Relaxed structures: P63/mmc TaS2(0001) on Pnma GaO2H(100)

8 cells of TaS2(0001) on 6 of GaO2H(100), with [1-100] along [010]; the film is strained by +3.2% and +1.1% in the plane and −1.7% along its normal. The learned potential PET-MAD placed the film on the substrate, for up to three pairs of terminations. DFT then relaxed up to 6 Å on each side of the interface, with the rest of the substrate held and the rest of the film rigid, and the same atoms of each slab alone.

The interface (48 Ga, 48 H, 96 O, 32 S and 16 Ta atoms), relaxed in r2SCAN+rVV10:
240
Lattice="5.936 0 0 0 13.4377 0 0 0 44.8" pbc="T T F"
O 0.743 0.598 7.245
O 3.711 0.598 7.245
O 0.743 5.077 7.245
O 3.711 5.077 7.245
O 0.743 9.556 7.245
O 3.711 9.556 7.245
H 0.743 1.562 7.413
H 3.711 1.562 7.413
H 0.743 6.041 7.413
H 3.711 6.041 7.413
H 0.743 10.52 7.413
H 3.711 10.52 7.413
Ga 2.225 4.251 8.239
Ga 5.193 4.251 8.239
Ga 2.225 8.73 8.239
Ga 5.193 8.73 8.239
Ga 2.225 13.209 8.239
Ga 5.193 13.209 8.239
O 0.741 3.043 8.619
O 3.709 3.043 8.619
O 0.741 7.522 8.619
O 3.709 7.522 8.619
O 0.741 12.001 8.619
O 3.709 12.001 8.619
O 2.224 0.855 9.795
O 5.192 0.855 9.795
O 2.224 5.334 9.795
O 5.192 5.334 9.795
O 2.224 9.813 9.795
O 5.192 9.813 9.795
Ga 0.74 1.997 10.239
Ga 3.708 1.997 10.239
Ga 0.74 6.477 10.239
Ga 3.708 6.477 10.239
Ga 0.74 10.956 10.239
Ga 3.708 10.956 10.239
H 2.225 4.064 10.771
H 5.193 4.064 10.771
H 2.225 8.543 10.771
H 5.193 8.543 10.771
H 2.225 13.023 10.771
H 5.193 13.023 10.771
O 2.227 3.116 11.097
O 5.195 3.116 11.097
O 2.227 7.595 11.097
O 5.195 7.595 11.097
O 2.227 12.075 11.097
O 5.195 12.075 11.097
O 0.742 1.352 12.2
O 3.71 1.352 12.2
O 0.742 5.831 12.2
O 3.71 5.831 12.2
O 0.742 10.311 12.2
O 3.71 10.311 12.2
H 0.742 0.406 12.547
H 3.71 0.406 12.547
H 0.742 4.886 12.547
H 3.71 4.886 12.547
H 0.742 9.365 12.547
H 3.71 9.365 12.547
Ga 2.226 2.479 13.05
Ga 5.194 2.479 13.05
Ga 2.226 6.959 13.05
Ga 5.194 6.959 13.05
Ga 2.226 11.438 13.05
Ga 5.194 11.438 13.05
O 0.742 3.614 13.541
O 3.71 3.614 13.541
O 0.742 8.094 13.541
O 3.71 8.094 13.541
O 0.742 12.573 13.541
O 3.71 12.573 13.541
O 2.226 1.375 14.644
O 5.194 1.375 14.644
O 2.226 5.854 14.644
O 5.194 5.854 14.644
O 2.226 10.333 14.644
O 5.194 10.333 14.644
Ga 0.742 0.24 15.135
Ga 3.71 0.24 15.135
Ga 0.742 4.719 15.135
Ga 3.71 4.719 15.135
Ga 0.742 9.198 15.135
Ga 3.71 9.198 15.135
H 2.226 2.646 15.638
H 5.194 2.646 15.638
H 2.226 7.125 15.638
H 5.194 7.125 15.638
H 2.226 11.604 15.638
H 5.194 11.604 15.638
O 2.226 3.592 15.985
O 5.194 3.592 15.985
O 2.226 8.071 15.985
O 5.194 8.071 15.985
O 2.226 12.55 15.985
O 5.194 12.55 15.985
O 0.742 0.887 17.081
O 3.71 0.887 17.081
O 0.742 5.367 17.081
O 3.71 5.367 17.081
O 0.742 9.846 17.081
O 3.71 9.846 17.081
H 0.742 1.833 17.428
H 3.71 1.833 17.428
H 0.742 6.312 17.428
H 3.71 6.312 17.428
H 0.742 10.792 17.428
H 3.71 10.792 17.428
Ga 2.226 4.239 17.931
Ga 5.194 4.239 17.931
Ga 2.226 8.719 17.931
Ga 5.194 8.719 17.931
Ga 2.226 13.198 17.931
Ga 5.194 13.198 17.931
O 0.742 3.104 18.422
O 3.71 3.104 18.422
O 0.742 7.584 18.422
O 3.71 7.584 18.422
O 0.742 12.063 18.422
O 3.71 12.063 18.422
O 2.226 0.865 19.525
O 5.194 0.865 19.525
O 2.226 5.344 19.525
O 5.194 5.344 19.525
O 2.226 9.823 19.525
O 5.194 9.823 19.525
Ga 0.742 2 20.017
Ga 3.71 2 20.017
Ga 0.742 6.479 20.017
Ga 3.71 6.479 20.017
Ga 0.742 10.958 20.017
Ga 3.71 10.958 20.017
H 2.226 4.073 20.519
H 5.194 4.073 20.519
H 2.226 8.552 20.519
H 5.194 8.552 20.519
H 2.226 13.031 20.519
H 5.194 13.031 20.519
O 2.226 3.127 20.866
O 5.194 3.127 20.866
O 2.226 7.606 20.866
O 5.194 7.606 20.866
O 2.226 12.085 20.866
O 5.194 12.085 20.866
O 0.743 1.362 21.965
O 3.711 1.365 21.966
O 0.742 5.839 21.965
O 3.712 5.841 21.964
O 0.744 10.321 21.965
O 3.711 10.324 21.965
H 0.744 0.412 22.279
H 3.709 0.415 22.28
H 0.742 4.888 22.278
H 3.712 4.891 22.278
H 0.743 9.372 22.28
H 3.712 9.375 22.284
Ga 2.225 2.478 22.828
Ga 5.196 2.48 22.828
Ga 2.227 6.954 22.827
Ga 5.194 6.957 22.828
Ga 2.226 11.436 22.829
Ga 5.196 11.434 22.828
O 0.743 3.621 23.273
O 3.711 3.619 23.271
O 0.743 8.093 23.277
O 3.71 8.095 23.277
O 0.743 12.577 23.272
O 3.711 12.574 23.274
O 2.227 1.416 24.436
O 5.194 1.423 24.439
O 2.227 5.902 24.443
O 5.194 5.907 24.442
O 2.225 10.385 24.444
O 5.196 10.38 24.442
Ga 0.741 0.214 24.832
Ga 3.712 0.211 24.832
Ga 0.74 4.697 24.833
Ga 3.713 4.695 24.828
Ga 0.744 9.172 24.83
Ga 3.708 9.178 24.834
H 2.224 2.898 25.638
H 5.195 2.885 25.642
H 2.233 7.355 25.63
H 5.186 7.37 25.65
H 2.225 11.844 25.647
H 5.197 11.828 25.629
O 2.224 3.863 25.8
O 5.196 3.852 25.798
O 2.23 8.32 25.793
O 5.19 8.337 25.8
O 2.225 12.811 25.798
O 5.195 12.793 25.793
S 3.741 0.15 28.519
S 0.77 1.814 28.496
S 3.739 3.488 28.529
S 0.773 5.186 28.504
S 3.739 6.847 28.501
S 0.772 8.539 28.534
S 3.738 10.216 28.495
S 0.773 11.882 28.517
Ta 5.713 0.131 30.044
Ta 5.711 3.5 30.041
Ta 2.748 5.172 30.048
Ta 2.747 8.532 30.043
Ta 2.747 11.9 30.043
Ta 2.744 1.817 30.057
Ta 5.71 6.858 30.051
Ta 5.71 10.213 30.055
S 3.745 0.135 31.582
S 0.767 1.817 31.569
S 3.746 3.497 31.589
S 0.775 5.175 31.574
S 3.74 6.856 31.576
S 0.778 8.534 31.588
S 3.736 10.215 31.57
S 0.778 11.895 31.579
S 1.796 0.136 34.567
S 4.764 1.816 34.567
S 1.796 3.495 34.567
S 4.764 5.175 34.567
S 1.796 6.855 34.567
S 4.764 8.534 34.567
S 1.796 10.214 34.567
S 4.764 11.894 34.567
Ta 5.758 0.136 36.088
Ta 2.79 1.816 36.088
Ta 5.758 3.495 36.088
Ta 2.79 5.175 36.088
Ta 5.758 6.855 36.088
Ta 2.79 8.535 36.088
Ta 5.758 10.214 36.088
Ta 2.79 11.894 36.088
S 1.795 0.134 37.626
S 4.763 1.814 37.626
S 1.795 3.493 37.626
S 4.763 5.173 37.626
S 1.795 6.853 37.626
S 4.763 8.532 37.626
S 1.795 10.212 37.626
S 4.763 11.892 37.626

The strained slab of P63/mmc TaS2(0001) alone (32 S and 16 Ta atoms), relaxed in r2SCAN+rVV10:
48
Lattice="5.936 0 0 0 13.4377 0 0 0 22.4" pbc="T T F"
S 3.756 0.138 6.649
S 0.787 1.817 6.649
S 3.756 3.497 6.649
S 0.788 5.177 6.649
S 3.756 6.856 6.649
S 0.788 8.536 6.65
S 3.755 10.216 6.649
S 0.788 11.895 6.649
Ta 5.728 0.137 8.186
Ta 2.76 1.817 8.186
Ta 5.728 3.497 8.186
Ta 2.76 5.177 8.186
Ta 5.728 6.857 8.186
Ta 2.76 8.536 8.186
Ta 5.727 10.216 8.186
Ta 2.76 11.896 8.186
S 3.757 0.138 9.715
S 0.789 1.817 9.715
S 3.757 3.497 9.715
S 0.79 5.177 9.715
S 3.757 6.856 9.715
S 0.79 8.536 9.715
S 3.757 10.216 9.715
S 0.79 11.896 9.715
S 1.796 0.139 12.691
S 4.764 1.819 12.691
S 1.796 3.499 12.691
S 4.764 5.178 12.691
S 1.796 6.858 12.691
S 4.764 8.538 12.691
S 1.796 10.217 12.691
S 4.764 11.897 12.691
Ta 5.759 0.139 14.212
Ta 2.791 1.819 14.212
Ta 5.759 3.499 14.212
Ta 2.791 5.178 14.212
Ta 5.759 6.858 14.212
Ta 2.791 8.538 14.212
Ta 5.759 10.218 14.212
Ta 2.791 11.897 14.212
S 1.795 0.137 15.75
S 4.763 1.817 15.75
S 1.795 3.497 15.75
S 4.763 5.176 15.75
S 1.795 6.856 15.75
S 4.763 8.536 15.75
S 1.795 10.215 15.75
S 4.763 11.895 15.75
